Relaxed structures: Ag3Sn with Cu on 4 of 18 Ag sites and Bi on 2 of 6 Sn sites

The cell and atoms relaxed within their starting symmetry. The learned potential PET-MAD chose the sites of any additives.

The crystal (Ag14Bi2Cu4Sn4), relaxed in r2SCAN:
24
Lattice="6.9079 -0.0315 0.112 3.1438 7.0252 0.1894 0.6957 1.7828 9.1681" pbc="T T T"
Ag 4.411 5.112 0.416
Ag 2.243 3.182 0.653
Sn 6.276 2.905 1.192
Ag 4.064 1.001 1.346
Ag 1.207 0.685 1.8
Sn 9.058 5.813 2.316
Ag 6.207 5.514 2.709
Ag 4.088 3.529 2.902
Ag 8.094 3.313 3.535
Ag 6.066 1.253 4.047
Bi 2.915 1.023 4.227
Cu 3.911 5.977 4.176
Cu 8.266 5.722 4.955
Sn 5.951 4.235 5.288
Ag 3.143 3.767 5.619
Cu 7.704 2.306 6.07
Cu 5.21 1.925 6.635
Bi 3.206 6.72 6.847
Ag 6.451 6.73 6.941
Ag 8.029 4.549 7.593
Sn 2.935 2.325 8.093
Ag 5.126 4.318 8.069
Ag 7.003 2.115 8.762
Ag 8.025 7.218 9.175
